Relaxed structures: P21/m TaSe3(001) on Ia-3 In2O3(100)

3 cells of TaSe3(001) on 1 of In2O3(100), with [010] along [001]; the film is strained by +2.8% and −3.8% in the plane and +1.5% along its normal. The learned potential PET-MAD placed the film on the substrate, for up to three pairs of terminations. DFT then relaxed up to 6 Å on each side of the interface, with the rest of the substrate held and the rest of the film rigid, and the same atoms of each slab alone.

The interface (64 In, 96 O, 72 Se and 24 Ta atoms), relaxed in r2SCAN+rVV10:
256
Lattice="10.1503 0 0 0 10.1503 0 0 0 56" pbc="T T F"
O 6.409 3.886 6.877
O 8.836 6.259 6.876
In 5.575 2.577 8.085
In 7.619 5.078 8.108
In 9.663 7.572 8.086
In 2.544 0 8.638
O 3.721 1.761 8.779
O 1.368 8.387 8.777
O 6.556 1.081 9.144
O 8.963 3.626 9.119
O 6.267 6.527 9.116
O 8.681 9.07 9.14
O 1.162 1.143 9.624
O 3.92 9.009 9.629
O 6.185 3.774 9.727
O 9.039 6.376 9.724
In 7.704 2.471 10.389
In 7.526 7.684 10.387
In 5.189 0.315 10.491
In 2.545 2.448 10.54
In 2.536 7.704 10.541
In 10.041 9.839 10.49
In 9.93 4.764 10.572
In 5.3 5.39 10.569
O 3.901 3.886 11.404
O 1.177 6.267 11.406
O 9.044 1.218 11.49
O 6.186 8.935 11.49
O 1.169 3.529 11.744
O 3.909 6.622 11.744
O 3.561 1.08 11.796
O 1.516 9.072 11.796
O 6.309 1.545 11.948
O 8.54 3.906 11.923
O 6.691 6.246 11.922
O 8.921 8.608 11.947
In 7.613 0.001 12.707
In 2.538 5.075 12.652
In 4.769 2.532 13.01
In 9.796 2.534 13.027
In 0.306 7.62 13.011
In 5.43 7.617 13.026
In 2.538 0 13.37
In 7.613 5.076 13.4
O 1.201 1.568 14.128
O 6.276 3.507 14.128
O 8.949 6.643 14.128
O 3.874 8.582 14.128
O 8.582 1.111 14.218
O 3.507 3.964 14.218
O 1.568 6.186 14.218
O 6.643 9.04 14.218
O 3.964 1.201 14.585
O 9.04 3.874 14.585
O 6.186 6.276 14.585
O 1.111 8.949 14.585
In 0 0.34 15.555
In 2.538 2.538 15.555
In 7.613 2.538 15.555
In 5.075 4.735 15.555
In 0 5.415 15.555
In 2.538 7.613 15.555
In 7.613 7.613 15.555
In 5.075 9.81 15.555
O 6.186 1.201 16.525
O 1.111 3.874 16.525
O 3.964 6.276 16.525
O 9.04 8.949 16.525
O 1.568 1.111 16.892
O 6.643 3.964 16.892
O 8.582 6.186 16.892
O 3.507 9.04 16.892
O 8.949 1.568 16.982
O 3.874 3.507 16.982
O 1.201 6.643 16.982
O 6.276 8.582 16.982
In 7.613 0 17.752
In 2.538 5.075 17.752
In 0.34 2.538 18.093
In 5.415 2.538 18.093
In 4.735 7.613 18.093
In 9.81 7.613 18.093
In 2.538 0 18.433
In 7.613 5.075 18.433
O 3.874 1.568 19.203
O 8.949 3.507 19.203
O 6.276 6.643 19.203
O 1.201 8.582 19.203
O 6.643 1.111 19.294
O 1.568 3.964 19.294
O 3.507 6.186 19.294
O 8.582 9.04 19.294
O 1.111 1.201 19.66
O 6.186 3.874 19.66
O 9.04 6.276 19.66
O 3.964 8.949 19.66
In 5.075 0.34 20.63
In 2.538 2.538 20.63
In 7.613 2.538 20.63
In 0 4.735 20.63
In 5.075 5.415 20.63
In 2.538 7.613 20.63
In 7.613 7.613 20.63
In 0 9.81 20.63
O 9.04 1.201 21.6
O 3.964 3.874 21.6
O 1.111 6.276 21.6
O 6.186 8.949 21.6
O 3.507 1.111 21.967
O 8.582 3.964 21.967
O 6.643 6.186 21.967
O 1.568 9.04 21.967
O 6.276 1.568 22.057
O 1.201 3.507 22.057
O 3.874 6.643 22.057
O 8.949 8.582 22.057
In 2.541 5.075 22.79
In 7.61 10.144 22.815
In 4.724 2.519 23.162
In 9.841 2.521 23.176
In 0.358 7.631 23.163
In 5.383 7.622 23.193
In 7.605 5.075 23.535
In 2.546 10.144 23.503
O 8.634 1.082 24.336
O 1.237 1.556 24.259
O 3.481 3.913 24.277
O 1.61 6.234 24.267
O 3.844 8.59 24.277
O 6.258 3.493 24.434
O 8.95 6.658 24.401
O 6.59 9.059 24.362
O 4.019 1.178 24.707
O 1.081 8.968 24.703
O 8.965 3.879 24.768
O 6.253 6.26 24.799
In 0.138 5.38 25.544
In 7.587 2.359 25.649
In 4.923 4.749 25.606
In 7.644 7.778 25.672
In 0.055 0.335 25.75
In 2.641 2.425 25.766
In 2.446 7.737 25.804
In 5.028 9.813 25.786
O 1.112 3.796 26.484
O 3.952 6.331 26.52
O 8.932 9.092 26.644
O 6.319 1.051 26.671
O 1.078 6.575 26.948
O 1.54 1.093 27.047
O 3.897 3.599 27.025
O 3.619 9 27.086
O 8.88 1.738 27.211
O 6.422 8.396 27.318
In 2.48 5.104 27.635
In 7.651 0.017 27.925
In 0.46 2.522 28.07
In 4.724 7.544 28.124
O 3.08 6.619 29.041
O 1.498 4.026 29.175
Se 5.994 5.091 29.381
Se 9.347 5.557 29.797
Se 6.322 2.135 30.446
Se 2.982 2.152 30.553
Se 9.684 2.151 30.56
Se 8.011 9.392 30.567
Se 1.273 9.456 30.712
Se 4.641 9.462 30.679
Se 3.03 6.106 30.774
Ta 1.253 4.102 31.119
Ta 7.966 4.071 31.115
Ta 4.66 4.033 31.252
Ta 6.371 0.151 32.435
Ta 9.701 0.148 32.458
Ta 2.965 0.19 32.49
Se 6.326 5.095 32.817
Se 9.691 5.012 32.855
Se 2.901 4.848 33
Se 1.27 8.411 33.071
Se 4.661 8.412 33.112
Se 1.243 2.033 33.234
Se 4.688 2.031 33.242
Se 8.026 2.048 33.221
Se 8.04 8.399 33.197
Se 2.969 0.256 35.261
Se 6.353 0.256 35.261
Se 9.736 0.256 35.261
Se 2.964 4.085 35.417
Se 6.348 4.085 35.417
Se 9.731 4.085 35.417
Se 1.276 7.504 35.688
Se 4.66 7.504 35.688
Se 8.043 7.504 35.688
Ta 1.275 2.123 35.979
Ta 4.658 2.123 35.979
Ta 8.042 2.123 35.979
Ta 2.968 8.479 37.41
Ta 6.352 8.479 37.41
Ta 9.735 8.479 37.41
Se 2.97 3.139 37.711
Se 6.353 3.139 37.711
Se 9.737 3.139 37.711
Se 1.277 0.266 38.01
Se 4.66 0.266 38.01
Se 8.043 0.266 38.01
Se 1.277 6.794 38.509
Se 4.66 6.794 38.509
Se 8.043 6.794 38.509
Se 2.967 8.798 40.225
Se 6.35 8.798 40.225
Se 9.734 8.798 40.225
Se 2.97 5.177 40.722
Se 6.353 5.177 40.722
Se 9.737 5.177 40.722
Se 1.277 2.294 41.016
Se 4.66 2.294 41.016
Se 8.044 2.294 41.016
Ta 1.276 7.116 41.327
Ta 4.659 7.116 41.327
Ta 8.043 7.116 41.327
Ta 2.967 3.319 42.745
Ta 6.35 3.319 42.745
Ta 9.733 3.319 42.745
Se 2.968 8.085 43.057
Se 6.351 8.085 43.057
Se 9.735 8.085 43.057
Se 1.276 1.364 43.308
Se 4.659 1.364 43.308
Se 8.043 1.364 43.308
Se 1.277 5.186 43.468
Se 4.66 5.186 43.468
Se 8.044 5.186 43.468
Se 2.97 3.357 45.49
Se 6.353 3.357 45.49
Se 9.737 3.357 45.49
Se 2.968 7.189 45.707
Se 6.352 7.189 45.707
Se 9.735 7.189 45.707
Se 1.278 0.389 45.878
Se 4.661 0.389 45.878
Se 8.045 0.389 45.878
Ta 1.277 5.222 46.207
Ta 4.661 5.222 46.207
Ta 8.044 5.222 46.207
Ta 2.97 1.404 47.567
Ta 6.354 1.404 47.567
Ta 9.737 1.404 47.567
Se 2.969 6.158 47.958
Se 6.352 6.158 47.958
Se 9.735 6.158 47.958
Se 1.277 3.336 48.225
Se 4.661 3.336 48.225
Se 8.044 3.336 48.225
Se 1.27 0.234 49.085
Se 4.654 0.234 49.085
Se 8.037 0.234 49.085

The strained slab of P21/m TaSe3(001) alone (72 Se and 24 Ta atoms), relaxed in r2SCAN+rVV10:
96
Lattice="10.1503 0 0 0 10.1503 0 0 0 33.6" pbc="T T F"
Se 2.97 5.164 7.102
Se 6.353 5.164 7.102
Se 9.736 5.164 7.102
Se 2.97 2.066 7.925
Se 6.354 2.066 7.925
Se 9.737 2.066 7.925
Se 1.28 9.44 8.181
Se 4.663 9.44 8.181
Se 8.047 9.44 8.181
Ta 1.278 3.977 8.59
Ta 4.662 3.977 8.59
Ta 8.045 3.977 8.59
Ta 2.972 0.163 9.933
Ta 6.355 0.163 9.933
Ta 9.739 0.163 9.933
Se 2.97 4.992 10.288
Se 6.353 4.992 10.288
Se 9.737 4.992 10.288
Se 1.28 8.385 10.511
Se 4.663 8.385 10.511
Se 8.047 8.385 10.511
Se 1.279 2.05 10.667
Se 4.663 2.05 10.667
Se 8.046 2.05 10.667
Se 2.974 0.245 12.687
Se 6.357 0.245 12.687
Se 9.74 0.245 12.687
Se 2.969 4.075 12.843
Se 6.352 4.075 12.843
Se 9.736 4.075 12.843
Se 1.281 7.494 13.114
Se 4.664 7.494 13.114
Se 8.048 7.494 13.114
Ta 1.279 2.112 13.405
Ta 4.663 2.112 13.405
Ta 8.046 2.112 13.405
Ta 2.973 8.468 14.837
Ta 6.356 8.468 14.837
Ta 9.739 8.468 14.837
Se 2.974 3.129 15.138
Se 6.358 3.129 15.138
Se 9.741 3.129 15.138
Se 1.281 0.256 15.436
Se 4.664 0.256 15.436
Se 8.048 0.256 15.436
Se 1.281 6.784 15.935
Se 4.664 6.784 15.935
Se 8.048 6.784 15.935
Se 2.971 8.787 17.651
Se 6.355 8.787 17.651
Se 9.738 8.787 17.651
Se 2.974 5.167 18.149
Se 6.358 5.167 18.149
Se 9.741 5.167 18.149
Se 1.281 2.283 18.442
Se 4.665 2.283 18.442
Se 8.048 2.283 18.442
Ta 1.28 7.106 18.753
Ta 4.664 7.106 18.753
Ta 8.047 7.106 18.753
Ta 2.971 3.308 20.171
Ta 6.354 3.308 20.171
Ta 9.738 3.308 20.171
Se 2.972 8.075 20.483
Se 6.356 8.075 20.483
Se 9.739 8.075 20.483
Se 1.28 1.353 20.734
Se 4.664 1.353 20.734
Se 8.047 1.353 20.734
Se 1.281 5.175 20.894
Se 4.665 5.175 20.894
Se 8.048 5.175 20.894
Se 2.974 3.347 22.916
Se 6.358 3.347 22.916
Se 9.741 3.347 22.916
Se 2.973 7.179 23.133
Se 6.356 7.179 23.133
Se 9.739 7.179 23.133
Se 1.282 0.379 23.305
Se 4.666 0.379 23.305
Se 8.049 0.379 23.305
Ta 1.282 5.212 23.634
Ta 4.665 5.212 23.634
Ta 8.048 5.212 23.634
Ta 2.975 1.394 24.993
Ta 6.358 1.394 24.993
Ta 9.742 1.394 24.993
Se 2.973 6.148 25.384
Se 6.356 6.148 25.384
Se 9.74 6.148 25.384
Se 1.282 3.325 25.651
Se 4.665 3.325 25.651
Se 8.049 3.325 25.651
Se 1.275 0.224 26.511
Se 4.658 0.224 26.511
Se 8.041 0.224 26.511

The interface (64 In, 96 O, 72 Se and 24 Ta atoms), relaxed in r2SCAN+rVV10:
256
Lattice="10.1503 0 0 0 10.1503 0 0 0 56" pbc="T T F"
O 9.063 6.175 7.015
In 9.81 7.582 8.223
In 8.007 5.124 8.432
In 4.911 7.549 8.541
O 1.586 8.314 8.667
In 2.464 0.05 8.756
O 6.762 7.004 8.775
O 3.758 1.6 9.12
O 9.254 3.575 9.23
O 6.848 0.972 9.314
O 3.711 6.112 9.321
O 8.887 9.05 9.311
O 6.502 4.15 9.504
O 4.015 9.008 9.622
O 1.096 1.173 9.765
O 9.12 6.37 9.894
In 7.719 2.528 10.341
In 5.231 0.528 10.456
In 2.558 7.486 10.569
In 7.685 7.775 10.618
In 2.567 2.405 10.686
In 5.186 5.231 10.654
In 10.078 9.917 10.74
In 10.044 4.728 10.766
O 6.163 8.992 11.536
O 9.011 1.278 11.629
O 3.969 3.799 11.558
O 1.167 6.225 11.577
O 1.588 8.976 11.821
O 3.58 1.018 11.936
O 1.238 3.496 11.929
O 6.661 6.248 11.874
O 6.303 1.668 11.997
O 8.538 3.937 12
O 3.912 6.586 12.022
O 8.939 8.676 12.154
In 7.537 0.091 12.799
In 2.576 5.068 12.808
In 0.34 7.61 13.137
In 5.429 7.638 13.105
In 4.767 2.494 13.156
In 9.784 2.545 13.155
In 7.593 5.089 13.473
In 2.547 10.12 13.462
O 1.201 1.568 14.235
O 6.276 3.507 14.235
O 8.949 6.643 14.235
O 3.874 8.582 14.235
O 8.582 1.111 14.325
O 3.507 3.964 14.325
O 1.568 6.186 14.325
O 6.643 9.04 14.325
O 3.964 1.201 14.693
O 9.04 3.874 14.693
O 6.186 6.276 14.693
O 1.111 8.949 14.693
In 0 0.34 15.662
In 2.538 2.538 15.662
In 7.613 2.538 15.662
In 5.075 4.735 15.662
In 0 5.415 15.662
In 2.538 7.613 15.662
In 7.613 7.613 15.662
In 5.075 9.81 15.662
O 6.186 1.201 16.632
O 1.111 3.874 16.632
O 3.964 6.276 16.632
O 9.04 8.949 16.632
O 1.568 1.111 16.999
O 6.643 3.964 16.999
O 8.582 6.186 16.999
O 3.507 9.04 16.999
O 8.949 1.568 17.089
O 3.874 3.507 17.089
O 1.201 6.643 17.089
O 6.276 8.582 17.089
In 7.613 0 17.859
In 2.538 5.075 17.859
In 0.34 2.538 18.2
In 5.415 2.538 18.2
In 4.735 7.613 18.2
In 9.81 7.613 18.2
In 2.538 0 18.54
In 7.613 5.075 18.54
O 3.874 1.568 19.31
O 8.949 3.507 19.31
O 6.276 6.643 19.31
O 1.201 8.582 19.31
O 6.643 1.111 19.401
O 1.568 3.964 19.401
O 3.507 6.186 19.401
O 8.582 9.04 19.401
O 1.111 1.201 19.768
O 6.186 3.874 19.768
O 9.04 6.276 19.768
O 3.964 8.949 19.768
In 5.075 0.34 20.737
In 2.538 2.538 20.737
In 7.613 2.538 20.737
In 0 4.735 20.737
In 5.075 5.415 20.737
In 2.538 7.613 20.737
In 7.613 7.613 20.737
In 0 9.81 20.737
O 9.04 1.201 21.707
O 3.964 3.874 21.707
O 1.111 6.276 21.707
O 6.186 8.949 21.707
O 3.507 1.111 22.074
O 8.582 3.964 22.074
O 6.643 6.186 22.074
O 1.568 9.04 22.074
O 6.276 1.568 22.164
O 1.201 3.507 22.164
O 3.874 6.643 22.164
O 8.949 8.582 22.164
In 7.599 0.023 22.939
In 2.546 5.062 22.918
In 4.74 2.513 23.273
In 9.806 2.537 23.267
In 0.345 7.614 23.267
In 5.377 7.636 23.294
In 7.604 5.086 23.609
In 2.584 10.088 23.615
O 1.199 1.489 24.263
O 6.277 3.519 24.36
O 3.495 3.893 24.403
O 1.564 6.198 24.396
O 6.556 9.111 24.445
O 8.561 1.154 24.505
O 8.935 6.672 24.518
O 3.846 8.536 24.552
O 9.019 3.917 24.838
O 6.234 6.311 24.825
O 1.122 8.911 24.821
O 4.033 1.098 24.854
In 2.548 2.417 25.689
In 0.09 5.415 25.697
In 7.557 7.756 25.747
In 0.008 0.283 25.764
In 7.593 2.586 25.837
In 5.076 4.775 25.756
In 2.428 7.617 25.948
In 5.002 9.7 26.003
O 1.093 3.803 26.594
O 3.832 6.205 26.579
O 8.988 8.974 26.699
O 6.182 1.143 26.927
O 1.549 1.039 27
O 3.852 3.431 27.031
O 6.61 3.981 27.133
O 1.054 6.528 27.193
O 8.871 1.64 27.322
O 6.306 8.547 27.255
O 3.311 9.028 27.494
In 2.522 5.058 27.716
In 7.668 10.047 27.886
In 0.494 2.43 28.069
In 5.375 2.663 28.149
O 2.045 3.521 29.133
Se 3.666 8.791 29.247
Se 3.962 5.54 29.965
Se 0.407 8.736 30.27
Se 4.289 1.884 30.359
Se 0.312 5.359 30.44
Se 7.583 0.226 30.601
Se 0.349 1.901 30.61
Se 7.681 3.62 30.645
Se 7.671 7.005 30.622
Ta 2.318 0.198 30.997
Ta 2.319 3.644 31.038
Ta 2.212 7.008 30.981
Ta 8.516 1.911 32.432
Ta 8.557 5.335 32.416
Ta 8.537 8.712 32.37
Se 3.426 8.704 32.476
Se 3.174 5.358 32.813
Se 3.123 1.908 32.867
Se 6.614 3.633 33.015
Se 6.624 7.019 32.976
Se 0.28 0.217 33.148
Se 0.288 7.044 33.129
Se 6.595 0.233 33.154
Se 0.263 3.634 33.164
Se 8.631 1.94 35.168
Se 8.631 5.324 35.168
Se 8.631 8.707 35.168
Se 2.31 1.936 35.325
Se 2.31 5.319 35.325
Se 2.31 8.703 35.325
Se 5.729 0.248 35.595
Se 5.729 3.631 35.595
Se 5.729 7.015 35.595
Ta 0.347 0.246 35.886
Ta 0.347 3.63 35.886
Ta 0.347 7.013 35.886
Ta 6.703 1.94 37.318
Ta 6.703 5.323 37.318
Ta 6.703 8.706 37.318
Se 1.364 1.941 37.619
Se 1.364 5.325 37.619
Se 1.364 8.708 37.619
Se 8.641 0.248 37.917
Se 8.641 3.631 37.917
Se 8.641 7.015 37.917
Se 5.019 0.248 38.416
Se 5.019 3.631 38.416
Se 5.019 7.015 38.416
Se 7.022 1.938 40.133
Se 7.022 5.322 40.133
Se 7.022 8.705 40.133
Se 3.402 1.941 40.63
Se 3.402 5.325 40.63
Se 3.402 8.708 40.63
Se 0.518 0.248 40.924
Se 0.518 3.632 40.924
Se 0.518 7.015 40.924
Ta 5.341 0.247 41.235
Ta 5.341 3.631 41.235
Ta 5.341 7.014 41.235
Ta 1.543 1.938 42.653
Ta 1.543 5.321 42.653
Ta 1.543 8.705 42.653
Se 6.31 1.939 42.965
Se 6.31 5.322 42.965
Se 6.31 8.706 42.965
Se 9.739 0.247 43.215
Se 9.739 3.631 43.215
Se 9.739 7.014 43.215
Se 3.41 0.248 43.375
Se 3.41 3.631 43.375
Se 3.41 7.015 43.375
Se 1.582 1.941 45.398
Se 1.582 5.325 45.398
Se 1.582 8.708 45.398
Se 5.414 1.94 45.615
Se 5.414 5.323 45.615
Se 5.414 8.706 45.615
Se 8.764 0.249 45.786
Se 8.764 3.633 45.786
Se 8.764 7.016 45.786
Ta 3.447 0.248 46.115
Ta 3.447 3.632 46.115
Ta 3.447 7.015 46.115
Ta 9.779 1.942 47.474
Ta 9.779 5.325 47.474
Ta 9.779 8.708 47.474
Se 4.383 1.94 47.865
Se 4.383 5.323 47.865
Se 4.383 8.707 47.865
Se 1.56 0.249 48.133
Se 1.56 3.632 48.133
Se 1.56 7.016 48.133
Se 8.61 0.241 48.992
Se 8.61 3.625 48.992
Se 8.61 7.008 48.992
